Relaxed point defects in SrIn2Se2S2 (Fddd)

Each is one defect in a periodic cell, named by the atoms that it adds and removes. Nearby atoms may have rearranged, and its site needn't be the most stable one. Unless it was free, the lattice is the bulk crystal's, which may come from another functional.

One S vacancy (In16S15Se16Sr8, charge +2), relaxed in r2SCAN+rVV10:
55
Lattice="10.6747 0 -6.6197 10.6747 0 6.6197 0 -10.7793 -6.6197" pbc="T T T"
S 10.646 -8.871 -10.158
In 5.394 -9.591 -8.692
In 10.686 -5.129 -8.435
In 10.658 -10.374 -8.269
In 15.973 -10.532 -8.201
Se 1.953 -10.701 -6.706
Se 19.399 -10.698 -6.726
S 10.702 -3.391 -6.724
Se 8.737 -10.733 -6.575
Se 12.603 -10.716 -6.604
Se 7.366 -5.447 -6.624
Se 13.963 -5.437 -6.64
S 15.986 -8.784 -6.515
S 5.353 -8.938 -6.353
In 15.936 -4.223 -5.367
Sr 2.685 -8.103 -4.968
Sr 18.608 -8.115 -4.975
In 10.669 -0.154 -5.033
In 5.411 -5.15 -4.88
Sr 7.913 -8.131 -4.825
Sr 13.506 -8.101 -4.836
In 10.665 -4.153 -4.399
S 10.703 -8.693 -3.533
S 5.324 -7.272 -3.524
S 16.052 -7.425 -3.353
Se 1.975 -5.313 -3.404
Se 19.375 -5.324 -3.377
Se 8.698 -5.369 -3.263
Se 12.642 -5.36 -3.256
Se 7.335 -0.026 -3.318
Se 14.028 -0.019 -3.303
S 5.385 -3.384 -3.212
S 10.647 -1.85 -3.217
S 15.967 -3.543 -3.035
In 10.677 -6.625 -2.096
In 10.681 -10.468 -1.827
In 16.044 -5.66 -1.684
Sr 7.931 -2.699 -1.579
Sr 13.346 -2.702 -1.582
Sr 2.813 -2.632 -1.635
Sr 18.6 -2.638 -1.629
In 5.295 -6.631 -1.181
S 15.993 -1.881 -0.233
S 10.645 -3.311 -0.131
S 5.333 -2.068 -0.043
Se 7.246 -5.408 0.053
Se 14.11 -5.395 0.052
S 10.651 -7.296 0.237
In 10.68 -1.212 1.272
In 10.668 -5.137 1.464
In 5.291 -0.287 1.6
In 16.045 -1.239 2.106
Se 7.253 -0.032 3.313
Se 14.09 -0.005 3.32
S 10.707 -1.902 3.599

One S vacancy (In16S15Se16Sr8, charge -2), relaxed in r2SCAN+rVV10:
55
Lattice="10.6747 0 -6.6197 10.6747 0 6.6197 0 -10.7793 -6.6197" pbc="T T T"
S 10.641 -9.029 -10.162
In 5.376 -9.602 -8.716
In 16.005 -10.556 -8.223
In 10.678 -6.068 -8.221
In 10.68 -8.874 -7.58
Se 12.66 -10.559 -6.873
S 10.702 -3.861 -6.869
Se 8.7 -10.557 -6.846
Se 14.063 -5.42 -6.652
S 16.164 -8.745 -6.596
Se 7.277 -5.401 -6.629
S 5.217 -8.902 -6.396
In 16.014 -4.177 -5.409
Sr 2.471 -8.064 -4.969
Sr 7.828 -8.121 -5.009
Sr 13.612 -8.128 -5.01
Sr 18.809 -8.07 -4.973
In 5.307 -5.143 -4.9
In 10.662 -0.347 -4.862
S 10.716 -8.562 -4.779
In 10.672 -4.469 -4.5
S 5.24 -7.281 -3.572
S 16.134 -7.434 -3.381
Se 7.288 -0.046 -3.351
Se 14.05 -10.775 -3.297
Se 1.929 -5.316 -3.343
Se 19.407 -5.324 -3.302
S 10.639 -2.252 -3.321
Se 14.065 -0.026 -3.32
Se 8.738 -5.66 -3.225
Se 12.615 -5.647 -3.215
S 5.378 -3.377 -3.227
S 15.943 -3.502 -3.074
In 10.688 -7.302 -2.333
In 16.01 -5.626 -1.748
Sr 2.584 -2.689 -1.655
Sr 18.827 -2.678 -1.661
In 10.682 -10.08 -1.645
Sr 8.115 -2.676 -1.622
Sr 13.157 -2.691 -1.617
In 5.38 -6.577 -1.251
S 15.958 -1.905 -0.266
S 5.358 -2.039 -0.122
Se 7.308 -5.355 -0.001
Se 14.066 -5.379 -0.018
S 10.639 -2.973 0.138
Se 1.953 -0.069 0.083
Se 19.389 -0.06 0.051
S 10.643 -7.031 0.243
In 10.683 -0.59 1.312
In 5.281 -0.266 1.546
In 10.657 -4.935 1.576
In 16 -1.235 2.073
Se 7.269 -0.014 3.263
S 10.7 -1.481 3.613

One Se vacancy (In16S16Se15Sr8, charge +2), relaxed in r2SCAN+rVV10:
55
Lattice="10.6747 0 -6.6197 10.6747 0 6.6197 0 -10.7793 -6.6197" pbc="T T T"
S 10.697 -8.828 -10.183
Se 14.097 -10.771 -9.948
In 5.37 -9.576 -8.71
In 16.021 -10.544 -8.202
In 10.69 -9.627 -7.884
In 9.962 -5.64 -7.703
S 10.731 -3.492 -6.817
Se 7.314 -5.414 -6.691
Se 14.072 -5.389 -6.734
Se 12.659 -10.777 -6.628
S 16.013 -8.775 -6.526
S 10.758 -7.505 -6.48
S 5.409 -8.897 -6.378
In 15.971 -4.147 -5.414
Sr 2.732 -8.166 -5.088
Sr 18.604 -8.191 -4.955
Sr 13.4 -8.093 -4.957
Sr 8.104 -8.14 -4.931
In 5.402 -5.128 -4.852
In 10.689 -0.203 -4.879
In 10.725 -4.095 -4.433
S 5.35 -7.268 -3.566
S 10.748 -8.835 -3.43
S 16.009 -7.419 -3.395
Se 7.316 -10.76 -3.287
Se 14.076 -10.774 -3.293
Se 8.751 -5.392 -3.325
Se 12.688 -5.386 -3.296
Se 19.395 -5.399 -3.296
Se 7.317 -0.022 -3.327
S 5.345 -3.369 -3.201
S 10.696 -1.945 -3.18
S 15.988 -3.521 -3.068
In 10.726 -6.679 -2.187
In 10.691 -10.582 -1.736
In 15.951 -5.649 -1.746
Sr 13.335 -2.669 -1.651
Sr 8.033 -2.646 -1.686
Sr 18.663 -2.601 -1.673
Sr 2.792 -2.582 -1.557
In 5.35 -6.672 -1.22
S 16.014 -1.893 -0.244
S 10.692 -3.276 -0.138
S 5.416 -2.01 -0.079
Se 7.32 -5.368 0.041
Se 1.961 0 0.009
Se 8.723 0.001 0.01
Se 19.431 -0.004 -0.002
Se 14.104 -5.357 0.097
S 10.689 -7.293 0.197
In 9.943 -5.149 1.104
In 10.692 -1.152 1.264
In 5.386 -0.241 1.593
In 16.013 -1.22 2.09
S 10.749 -1.954 3.561

One Se vacancy (In16S16Se15Sr8, charge -2), relaxed in r2SCAN+rVV10:
55
Lattice="10.6747 0 -6.6197 10.6747 0 6.6197 0 -10.7793 -6.6197" pbc="T T T"
S 10.608 -8.88 -10.184
Se 14.057 -10.777 -9.955
In 5.331 -9.57 -8.709
In 15.984 -10.527 -8.206
In 10.623 -5.579 -8.176
In 10.635 -9.622 -7.879
S 10.588 -3.471 -6.902
Se 8.673 -10.772 -6.611
Se 19.385 -10.768 -6.642
S 10.727 -7.445 -6.593
Se 7.269 -5.401 -6.622
S 15.922 -8.752 -6.544
Se 13.954 -5.388 -6.474
S 5.355 -8.881 -6.377
In 16.005 -4.16 -5.403
Sr 2.568 -8.061 -5.005
Sr 18.62 -8.069 -5.031
Sr 13.274 -8.169 -4.939
In 5.326 -5.151 -4.891
In 10.638 -0.26 -4.878
Sr 8.198 -7.971 -4.819
In 11.387 -4.237 -4.486
S 5.322 -7.284 -3.565
S 10.737 -8.808 -3.459
S 15.915 -7.425 -3.407
Se 9.04 -5.361 -3.383
Se 7.264 -10.775 -3.299
Se 1.9 -5.384 -3.318
Se 19.339 -5.402 -3.304
Se 7.277 -0.001 -3.344
S 5.323 -3.385 -3.205
S 15.912 -3.534 -3.051
S 10.637 -1.919 -3.144
In 11.376 -6.409 -2.149
Sr 8.111 -2.833 -1.809
In 10.665 -10.491 -1.749
In 16.007 -5.669 -1.715
Sr 13.186 -2.706 -1.724
Sr 2.612 -2.727 -1.592
Sr 18.682 -2.701 -1.631
In 5.201 -6.568 -1.226
S 15.943 -1.886 -0.25
S 5.358 -2.02 -0.094
Se 7.238 -5.392 -0.041
Se 14.035 -5.384 -0.012
S 10.634 -3.357 -0.039
Se 1.919 -0.004 0.013
Se 12.622 -0.029 -0.031
S 10.567 -7.3 0.247
In 10.631 -1.173 1.236
In 10.613 -5.217 1.554
In 5.339 -0.234 1.561
In 15.989 -1.244 2.102
Se 14.042 -0.039 3.349
S 10.669 -1.872 3.552

One Se vacancy (In16S16Se15Sr8, charge +1, atomic moments summing to 0.6 μB), relaxed in r2SCAN+rVV10:
55
Lattice="10.6747 0 -6.6197 10.6747 0 6.6197 0 -10.7793 -6.6197" pbc="T T T"
S 10.699 -8.829 -10.181
Se 14.096 -10.769 -9.941
In 5.382 -9.585 -8.716
In 16.017 -10.536 -8.185
In 10.701 -9.596 -7.867
In 9.934 -5.66 -7.645
S 10.734 -3.464 -6.794
Se 14.026 -5.382 -6.681
Se 8.729 -10.77 -6.612
Se 12.675 -10.768 -6.637
Se 7.304 -5.389 -6.633
S 16.015 -8.776 -6.506
S 5.408 -8.906 -6.383
S 10.79 -7.527 -6.411
In 15.99 -4.177 -5.422
Sr 2.713 -8.157 -5.111
Sr 18.622 -8.15 -4.956
Sr 8.089 -8.13 -4.925
Sr 13.416 -8.098 -4.948
In 5.349 -5.134 -4.852
In 10.687 -0.205 -4.883
In 10.74 -4.086 -4.429
S 5.282 -7.294 -3.592
S 10.75 -8.85 -3.449
S 16.025 -7.415 -3.379
Se 7.314 -10.757 -3.275
Se 14.073 -10.777 -3.283
Se 8.759 -5.391 -3.324
Se 12.696 -5.386 -3.299
Se 19.458 -5.395 -3.286
Se 7.318 -0.031 -3.349
S 5.3 -3.371 -3.179
S 10.697 -1.932 -3.176
S 16.002 -3.524 -3.078
In 10.739 -6.691 -2.201
In 10.695 -10.571 -1.732
In 15.988 -5.64 -1.726
Sr 8.034 -2.651 -1.683
Sr 13.349 -2.669 -1.664
Sr 18.687 -2.635 -1.689
Sr 2.777 -2.592 -1.528
In 5.305 -6.658 -1.239
S 10.735 -3.235 -0.215
S 16.024 -1.9 -0.246
S 5.421 -2.015 -0.067
Se 7.305 -5.398 -0.005
Se 14.063 -5.366 0.047
Se 1.97 -0.001 0.014
Se 19.429 -0.004 -0.004
S 10.691 -7.313 0.161
In 9.925 -5.113 1.05
In 10.708 -1.167 1.24
In 5.384 -0.244 1.603
In 16.001 -1.237 2.094
S 10.755 -1.943 3.555

One Se vacancy (In16S16Se15Sr8, charge -1, atomic moments summing to 0.6 μB), relaxed in r2SCAN+rVV10:
55
Lattice="10.6747 0 -6.6197 10.6747 0 6.6197 0 -10.7793 -6.6197" pbc="T T T"
S 10.626 -8.933 -10.203
In 5.338 -9.563 -8.71
In 16.005 -10.525 -8.215
In 10.66 -5.593 -8.188
In 10.646 -9.591 -7.868
S 10.653 -3.503 -6.855
Se 8.691 -10.774 -6.615
Se 19.414 -10.771 -6.638
S 10.722 -7.432 -6.578
Se 7.273 -5.408 -6.631
S 15.951 -8.753 -6.548
Se 13.991 -5.392 -6.51
S 5.365 -8.881 -6.374
In 16.016 -4.156 -5.404
Sr 13.307 -8.165 -4.983
Sr 2.594 -8.072 -5
Sr 18.628 -8.082 -5.017
Sr 8.148 -8.026 -4.86
In 5.335 -5.152 -4.899
In 10.673 -0.317 -4.894
In 11.078 -4.383 -4.465
S 5.295 -7.274 -3.556
S 10.775 -8.674 -3.386
S 15.919 -7.419 -3.413
Se 8.784 -5.381 -3.361
Se 1.92 -5.381 -3.326
Se 19.368 -5.4 -3.296
Se 7.288 -0.001 -3.339
Se 14.067 -0.006 -3.328
S 5.308 -3.381 -3.222
S 10.691 -2.068 -3.224
S 15.911 -3.525 -3.056
In 11.112 -6.319 -2.154
Sr 8.063 -2.775 -1.767
In 10.692 -10.44 -1.736
In 16.018 -5.661 -1.729
Sr 2.653 -2.711 -1.613
Sr 13.232 -2.686 -1.65
Sr 18.697 -2.696 -1.624
In 5.257 -6.578 -1.217
S 15.969 -1.877 -0.25
S 5.369 -2.019 -0.098
Se 7.259 -5.389 -0.019
Se 14.039 -5.393 -0.034
S 10.631 -3.358 -0.048
Se 1.948 -0.002 0.008
Se 12.617 -0.022 -0.023
S 10.607 -7.265 0.21
In 10.637 -1.197 1.236
In 10.635 -5.195 1.566
In 5.343 -0.237 1.564
In 15.997 -1.234 2.099
Se 7.281 -0.003 3.313
Se 14.051 -0.019 3.338
S 10.682 -1.83 3.576

One In vacancy (In15S16Se16Sr8, charge -3), relaxed in r2SCAN+rVV10:
55
Lattice="10.6747 0 -6.6197 10.6747 0 6.6197 0 -10.7793 -6.6197" pbc="T T T"
S 10.653 -8.837 -10.313
Se 14.095 -10.758 -9.939
In 5.355 -9.568 -8.722
In 16.043 -10.547 -8.202
In 10.677 -9.912 -8.103
In 10.664 -5.577 -8.049
Se 7.153 -5.509 -6.805
S 10.69 -3.492 -6.816
S 10.73 -7.636 -6.735
Se 8.677 -10.778 -6.592
S 16.007 -8.756 -6.553
Se 14.066 -5.418 -6.643
S 5.357 -8.905 -6.38
In 15.981 -4.174 -5.375
Sr 18.679 -8.056 -5
Sr 2.623 -8.042 -4.987
Sr 8.191 -7.986 -4.981
Sr 13.279 -8.035 -4.958
In 5.471 -5.165 -4.872
In 10.669 -0.31 -4.895
S 5.342 -7.313 -3.566
S 10.725 -8.723 -3.393
S 16.042 -7.449 -3.421
Se 1.927 -5.417 -3.274
Se 8.656 -5.401 -3.322
Se 19.415 -5.422 -3.287
Se 7.29 -0.012 -3.348
Se 12.883 -5.446 -3.185
S 5.371 -3.381 -3.203
S 15.991 -3.474 -3.049
S 10.655 -1.613 -2.875
In 10.711 -6.389 -2.245
In 15.632 -5.647 -1.798
In 10.681 -10.492 -1.74
Sr 8.094 -2.777 -1.743
Sr 13.206 -2.711 -1.723
Sr 18.802 -2.787 -1.569
Sr 2.578 -2.749 -1.582
In 5.379 -6.591 -1.244
S 16.009 -1.894 -0.243
S 5.339 -2.034 -0.089
Se 7.279 -5.364 0.045
S 10.64 -3.359 -0.038
Se 1.943 -0.003 0.005
Se 12.677 -0.01 0.015
Se 19.409 -0.002 -0.02
S 10.664 -7.2 0.129
Se 14.039 -5.272 0.217
In 10.671 -1.159 1.211
In 10.679 -5.171 1.61
In 5.365 -0.255 1.571
In 15.988 -1.247 2.101
Se 7.304 -0.025 3.311
Se 14.052 -0.02 3.345
S 10.696 -1.84 3.536

One In vacancy (In15S16Se16Sr8, charge -2, atomic moments summing to 0.6 μB), loosely relaxed in r2SCAN+rVV10:
55
Lattice="10.6747 0 -6.6197 10.6747 0 6.6197 0 -10.7793 -6.6197" pbc="T T T"
S 10.656 -8.827 -10.297
Se 7.286 -10.777 -9.975
Se 14.091 -10.759 -9.938
In 5.351 -9.561 -8.726
In 16.036 -10.548 -8.199
In 10.678 -9.932 -8.097
In 10.657 -5.618 -8.087
S 10.673 -3.542 -6.82
S 10.71 -7.637 -6.727
Se 7.189 -5.481 -6.742
Se 14.062 -5.408 -6.619
S 15.986 -8.766 -6.539
S 5.362 -8.902 -6.382
In 16.024 -4.169 -5.418
Sr 2.639 -8.057 -4.985
Sr 13.277 -8.054 -4.957
Sr 18.674 -8.07 -5
Sr 8.157 -8.039 -5.004
In 5.413 -5.144 -4.879
In 10.669 -0.283 -4.889
S 5.367 -7.298 -3.574
S 10.703 -8.712 -3.392
S 16.038 -7.437 -3.425
Se 1.936 -5.415 -3.285
Se 19.403 -5.412 -3.316
Se 8.652 -5.384 -3.211
Se 12.862 -5.415 -3.224
S 5.372 -3.371 -3.2
S 16.022 -3.492 -3.079
S 10.649 -1.614 -2.882
In 10.78 -6.426 -2.209
In 15.724 -5.642 -1.792
In 10.675 -10.486 -1.732
Sr 8.072 -2.656 -1.696
Sr 13.216 -2.693 -1.724
Sr 18.77 -2.771 -1.582
Sr 2.6 -2.74 -1.59
In 5.319 -6.624 -1.24
S 16 -1.9 -0.249
Se 7.314 -5.394 -0.064
S 5.348 -2.02 -0.096
S 10.634 -3.363 -0.048
Se 1.94 -0.004 0.005
Se 12.67 -0.018 0.03
Se 19.406 -0.004 -0.014
S 10.665 -7.215 0.146
Se 8.685 -0.004 0.052
Se 14.037 -5.3 0.15
In 10.676 -1.187 1.228
In 10.684 -5.165 1.603
In 5.364 -0.248 1.577
In 15.983 -1.24 2.096
Se 7.301 -0.02 3.318
Se 14.048 -0.015 3.347
S 10.692 -1.852 3.565

One interstitial S atom (In16S17Se16Sr8, charge -2), relaxed in r2SCAN+rVV10:
57
Lattice="10.6747 0 -6.6197 10.6747 0 6.6197 0 -10.7793 -6.6197" pbc="T T T"
S 10.799 -8.957 -10.236
In 5.806 -9.425 -8.7
S 8.005 -8.13 -8.283
In 15.972 -10.517 -8.18
In 10.613 -5.65 -8.216
In 10.205 -9.422 -7.864
S 10.696 -3.502 -6.882
Se 12.46 -10.68 -6.783
Se 19.424 -10.725 -6.679
Se 14.062 -5.399 -6.625
S 15.999 -8.762 -6.501
S 10.821 -7.34 -6.481
Se 7.236 -5.172 -6.543
S 5.208 -8.963 -6.33
In 16.033 -4.227 -5.383
Sr 7.998 -8.044 -5.276
Sr 13.34 -8.155 -4.97
Sr 2.665 -8.114 -4.974
In 5.248 -5.139 -4.857
In 10.661 -0.282 -4.927
Sr 18.689 -8.044 -4.67
In 10.653 -4.221 -4.558
S 5.363 -7.278 -3.55
S 15.867 -7.339 -3.459
Se 7.377 -0.241 -3.515
S 10.675 -8.762 -3.446
Se 19.455 -5.175 -3.394
Se 7.259 -10.726 -3.264
Se 1.949 -5.413 -3.3
Se 8.688 -5.427 -3.346
Se 12.622 -5.4 -3.32
S 10.659 -2.067 -3.266
Se 14.059 -0.03 -3.315
Se 14.228 -10.677 -3.16
S 5.275 -3.399 -3.175
S 15.991 -3.508 -3.06
In 10.657 -6.629 -2.122
In 10.708 -10.518 -1.766
In 16.081 -5.653 -1.722
Sr 8.006 -2.741 -1.665
Sr 13.268 -2.669 -1.684
Sr 18.681 -2.604 -1.662
Sr 2.739 -2.663 -1.636
In 5.351 -6.632 -1.203
S 15.905 -1.882 -0.253
S 10.723 -3.398 -0.154
S 5.36 -2.073 -0.054
Se 7.321 -5.435 0.023
Se 14.061 -5.418 -0.026
Se 1.95 -0.025 -0.013
S 10.649 -7.277 0.226
Se 8.632 -0.235 0.187
In 10.752 -1.253 1.192
In 10.759 -5.135 1.532
In 5.349 -0.286 1.602
In 15.931 -1.255 2.101
S 10.777 -1.885 3.547

One interstitial S atom (In16S17Se16Sr8, charge -1, atomic moments summing to 0.6 μB), relaxed in r2SCAN+rVV10:
57
Lattice="10.6747 0 -6.6197 10.6747 0 6.6197 0 -10.7793 -6.6197" pbc="T T T"
S 10.788 -8.941 -10.235
In 5.59 -9.427 -8.712
S 8.007 -8.199 -8.285
In 15.997 -10.527 -8.196
In 10.713 -5.616 -8.188
In 10.429 -9.427 -7.85
S 10.706 -3.479 -6.866
Se 12.543 -10.713 -6.722
Se 19.412 -10.757 -6.645
Se 14.069 -5.394 -6.639
Se 7.234 -5.305 -6.64
S 16.003 -8.773 -6.512
S 10.83 -7.337 -6.471
S 5.22 -8.943 -6.329
In 16.028 -4.198 -5.407
Sr 8.019 -8.078 -5.202
Sr 2.664 -8.107 -4.975
Sr 13.341 -8.133 -4.967
In 5.296 -5.154 -4.878
In 10.679 -0.285 -4.919
Sr 18.668 -8.078 -4.745
In 10.66 -4.197 -4.539
S 5.372 -7.279 -3.551
S 15.861 -7.336 -3.468
S 10.671 -8.773 -3.435
Se 8.686 -5.421 -3.365
Se 7.333 -0.134 -3.421
Se 7.273 -10.76 -3.297
Se 1.966 -5.388 -3.328
Se 12.616 -5.396 -3.303
Se 19.45 -5.304 -3.301
Se 14.06 -0.025 -3.309
Se 14.147 -10.711 -3.214
S 5.334 -3.383 -3.219
S 10.638 -2.048 -3.239
S 15.979 -3.481 -3.08
In 10.643 -6.634 -2.123
In 15.973 -5.614 -1.754
In 10.684 -10.527 -1.75
Sr 2.753 -2.667 -1.654
Sr 8.008 -2.744 -1.665
Sr 13.253 -2.669 -1.668
Sr 18.68 -2.64 -1.66
In 5.362 -6.634 -1.201
S 15.943 -1.887 -0.252
S 10.669 -3.383 -0.106
S 5.38 -2.048 -0.083
Se 7.323 -5.426 0.036
Se 14.042 -5.384 0.005
Se 1.948 -0.023 -0.018
Se 8.676 -0.129 0.087
S 10.64 -7.28 0.227
In 10.734 -1.226 1.204
In 10.712 -5.152 1.556
In 5.332 -0.286 1.595
In 15.946 -1.227 2.09
S 10.741 -1.889 3.546

One interstitial Se atom (In16S16Se17Sr8, charge -2), relaxed in r2SCAN+rVV10:
57
Lattice="10.6747 0 -6.6197 10.6747 0 6.6197 0 -10.7793 -6.6197" pbc="T T T"
S 10.582 -8.806 -10.177
Se 13.976 -10.638 -9.946
Se 7.248 -10.556 -9.849
In 5.197 -9.464 -8.721
In 15.945 -10.373 -8.235
In 10.576 -5.623 -8.233
In 10.559 -9.542 -7.854
Se 7.31 -5.795 -6.97
S 10.681 -3.514 -6.879
Se 12.536 -10.741 -6.667
Se 19.35 -10.602 -6.683
Se 1.87 -10.711 -6.586
S 15.935 -8.568 -6.624
S 10.658 -7.393 -6.556
Se 13.99 -5.323 -6.63
S 5.261 -8.851 -6.366
In 15.938 -4.104 -5.394
Sr 8.024 -8.121 -4.962
Sr 13.29 -8.047 -5.028
Sr 18.532 -7.966 -4.985
S 7.673 -2.942 -4.95
Sr 2.685 -7.932 -4.947
In 5.806 -4.857 -4.94
In 10.556 -0.154 -4.896
In 10.184 -4.014 -4.522
S 5.391 -7.092 -3.648
S 15.789 -7.338 -3.451
Se 12.456 -5.248 -3.453
S 10.732 -8.768 -3.446
Se 19.364 -5.298 -3.387
Se 7.22 -10.762 -3.305
Se 1.882 -5.328 -3.306
S 10.62 -1.897 -3.194
Se 8.64 -5.588 -3.133
S 15.917 -3.444 -3.056
S 5.045 -3.428 -2.993
In 10.758 -6.626 -2.115
Sr 7.862 -2.668 -1.872
In 10.659 -10.504 -1.754
In 15.82 -5.598 -1.759
Sr 13.153 -2.674 -1.725
Sr 2.597 -2.608 -1.602
Sr 18.601 -2.724 -1.353
In 5.294 -6.396 -1.33
Se 15.745 -1.783 -0.262
S 10.574 -3.32 -0.133
S 5.275 -1.949 -0.067
Se 7.241 -5.271 0.013
Se 8.626 -0.006 0.009
S 10.701 -7.234 0.242
Se 14.181 -5.168 0.176
In 10.603 -1.194 1.211
In 10.661 -5.079 1.544
In 5.257 -0.192 1.598
In 16.184 -1.358 2.242
Se 14.047 -0.006 3.266
S 10.598 -1.859 3.556

One interstitial Se atom (In16S16Se17Sr8, charge -1, atomic moments summing to 0.6 μB), loosely relaxed in r2SCAN+rVV10:
57
Lattice="10.6747 0 -6.6197 10.6747 0 6.6197 0 -10.7793 -6.6197" pbc="T T T"
S 10.571 -8.814 -10.17
Se 13.998 -10.718 -9.964
Se 7.24 -10.619 -9.872
In 5.224 -9.467 -8.705
In 15.937 -10.429 -8.237
In 10.663 -5.616 -8.225
In 10.582 -9.545 -7.846
S 10.801 -3.505 -6.919
Se 19.368 -10.602 -6.666
Se 8.622 -10.757 -6.622
Se 1.888 -10.737 -6.6
Se 12.559 -10.731 -6.649
S 15.931 -8.668 -6.558
S 10.625 -7.385 -6.555
Se 7.17 -5.433 -6.638
Se 14.002 -5.332 -6.648
S 5.277 -8.83 -6.36
In 15.955 -4.104 -5.42
Sr 8.018 -8.08 -4.952
Sr 2.584 -8.038 -4.965
Sr 13.274 -8.019 -4.995
Sr 18.545 -7.984 -4.96
S 8.014 -2.675 -5.028
In 5.237 -5.124 -4.894
In 10.589 -0.164 -4.89
In 10.302 -3.977 -4.549
S 5.28 -7.244 -3.552
S 10.7 -8.729 -3.429
S 15.882 -7.333 -3.419
Se 1.884 -5.34 -3.376
Se 12.457 -5.258 -3.425
Se 7.223 -10.756 -3.306
Se 14.027 -10.743 -3.324
Se 19.345 -5.325 -3.274
Se 8.616 -5.5 -3.222
S 5.165 -3.409 -3.153
S 10.692 -1.871 -3.159
S 15.937 -3.435 -3.081
In 10.681 -6.574 -2.109
Sr 7.941 -2.66 -1.869
In 10.671 -10.482 -1.755
In 15.893 -5.557 -1.763
Sr 13.16 -2.67 -1.711
Sr 2.663 -2.63 -1.663
Sr 18.687 -2.656 -1.436
In 5.303 -6.509 -1.232
Se 15.802 -1.873 -0.266
S 10.548 -3.315 -0.105
S 5.321 -1.962 -0.11
Se 13.973 -5.355 -0.013
Se 7.257 -5.3 0.007
S 10.596 -7.223 0.241
In 10.597 -1.168 1.203
In 10.575 -5.082 1.565
In 5.281 -0.203 1.569
In 16.091 -1.254 2.181
S 10.632 -1.835 3.545

One interstitial Sr atom (In16S16Se16Sr9, charge +2), relaxed in r2SCAN+rVV10:
57
Lattice="10.6747 0 -6.6197 10.6747 0 6.6197 0 -10.7793 -6.6197" pbc="T T T"
S 10.742 -8.907 -10.156
Se 14.103 -10.731 -9.943
In 5.391 -9.588 -8.725
Sr 13.347 -8.089 -8.412
In 16.114 -10.58 -8.188
In 10.585 -5.595 -8.187
In 10.438 -9.731 -7.872
S 10.705 -3.5 -6.849
Se 12.567 -10.736 -6.65
S 15.829 -8.679 -6.664
S 10.863 -7.495 -6.66
Se 19.387 -10.765 -6.617
Se 7.303 -5.416 -6.626
Se 14.124 -5.436 -6.645
S 5.417 -8.897 -6.394
Sr 2.667 -8.086 -5.456
In 16.034 -4.146 -5.369
Sr 8.089 -8.071 -4.958
Sr 18.605 -8.105 -4.962
In 5.339 -5.137 -4.917
In 10.685 -0.258 -4.915
Sr 13.344 -8.087 -4.666
In 10.653 -4.146 -4.506
S 5.274 -7.263 -3.535
S 10.673 -8.754 -3.387
S 16.018 -7.42 -3.384
Se 1.914 -5.441 -3.329
Se 8.676 -5.384 -3.328
Se 12.61 -5.357 -3.277
Se 19.367 -5.395 -3.308
Se 7.338 -0.012 -3.335
S 5.368 -3.404 -3.211
S 10.647 -1.992 -3.207
S 15.974 -3.487 -3.045
In 10.63 -6.585 -2.106
In 10.639 -10.547 -1.74
In 16.041 -5.627 -1.738
Sr 2.738 -2.734 -1.652
Sr 8.009 -2.696 -1.667
Sr 13.275 -2.66 -1.653
Sr 18.684 -2.699 -1.637
In 5.574 -6.439 -1.252
S 15.986 -1.892 -0.227
S 10.671 -3.369 -0.082
S 5.344 -2.03 -0.078
Se 14.078 -5.331 -0.025
Se 1.936 -0.059 -0.037
Se 7.401 -5.326 0.107
Se 8.614 -0.069 0.11
S 10.596 -7.278 0.225
In 10.659 -1.25 1.246
In 10.633 -5.155 1.571
In 5.379 -0.239 1.57
In 16.032 -1.248 2.115
Se 7.325 -0.006 3.303
Se 14.081 -0.034 3.35
S 10.714 -1.909 3.572

One interstitial In atom (In17S16Se16Sr8, charge +3), relaxed in r2SCAN+rVV10:
57
Lattice="10.6747 0 -6.6197 10.6747 0 6.6197 0 -10.7793 -6.6197" pbc="T T T"
S 10.588 -8.935 -10.25
In 5.424 -9.899 -8.533
In 7.995 -7.019 -8.265
In 15.942 -10.537 -8.154
In 10.92 -5.454 -8.203
In 10.58 -9.916 -8.042
S 10.072 -7.504 -6.972
S 10.741 -3.457 -6.794
Se 13.97 -5.44 -6.655
Se 12.576 -10.736 -6.626
Se 7.132 -5.181 -6.602
S 15.938 -8.766 -6.47
S 5.434 -8.936 -6.317
In 15.959 -4.155 -5.486
Sr 18.658 -8.198 -5.251
Sr 2.667 -8.201 -4.974
Sr 13.329 -8.16 -4.982
In 10.697 -0.287 -4.983
In 5.132 -5.2 -4.778
Sr 8.034 -8.201 -4.677
In 10.729 -4.159 -4.459
S 10.743 -8.769 -3.47
S 5.339 -7.328 -3.532
Se 2.065 -5.415 -3.375
Se 7.34 -0.07 -3.383
Se 14.103 -10.725 -3.322
Se 8.766 -5.414 -3.325
Se 12.721 -5.448 -3.294
Se 19.546 -5.189 -3.334
Se 14.026 -0.003 -3.287
S 15.945 -3.451 -3.151
S 5.366 -3.374 -3.217
S 10.659 -1.975 -3.211
S 16.61 -7.495 -2.966
In 10.726 -6.645 -2.121
In 10.751 -10.545 -1.792
In 15.755 -5.444 -1.742
Sr 8.002 -2.742 -1.665
Sr 2.773 -2.646 -1.672
Sr 13.236 -2.643 -1.656
Sr 18.685 -2.612 -1.659
In 5.29 -6.645 -1.198
S 15.951 -1.916 -0.271
S 10.632 -3.383 -0.117
S 5.355 -1.973 -0.113
Se 19.445 -0.025 -0.095
Se 7.248 -5.413 0.004
Se 1.992 -0.011 -0.039
Se 13.936 -5.41 0.052
Se 8.668 -0.074 0.059
S 10.674 -7.333 0.211
In 10.66 -1.261 1.236
In 10.867 -5.201 1.455
In 5.321 -0.288 1.658
In 16.019 -1.25 2.053
Se 7.247 -0.03 3.391
S 10.747 -1.928 3.561
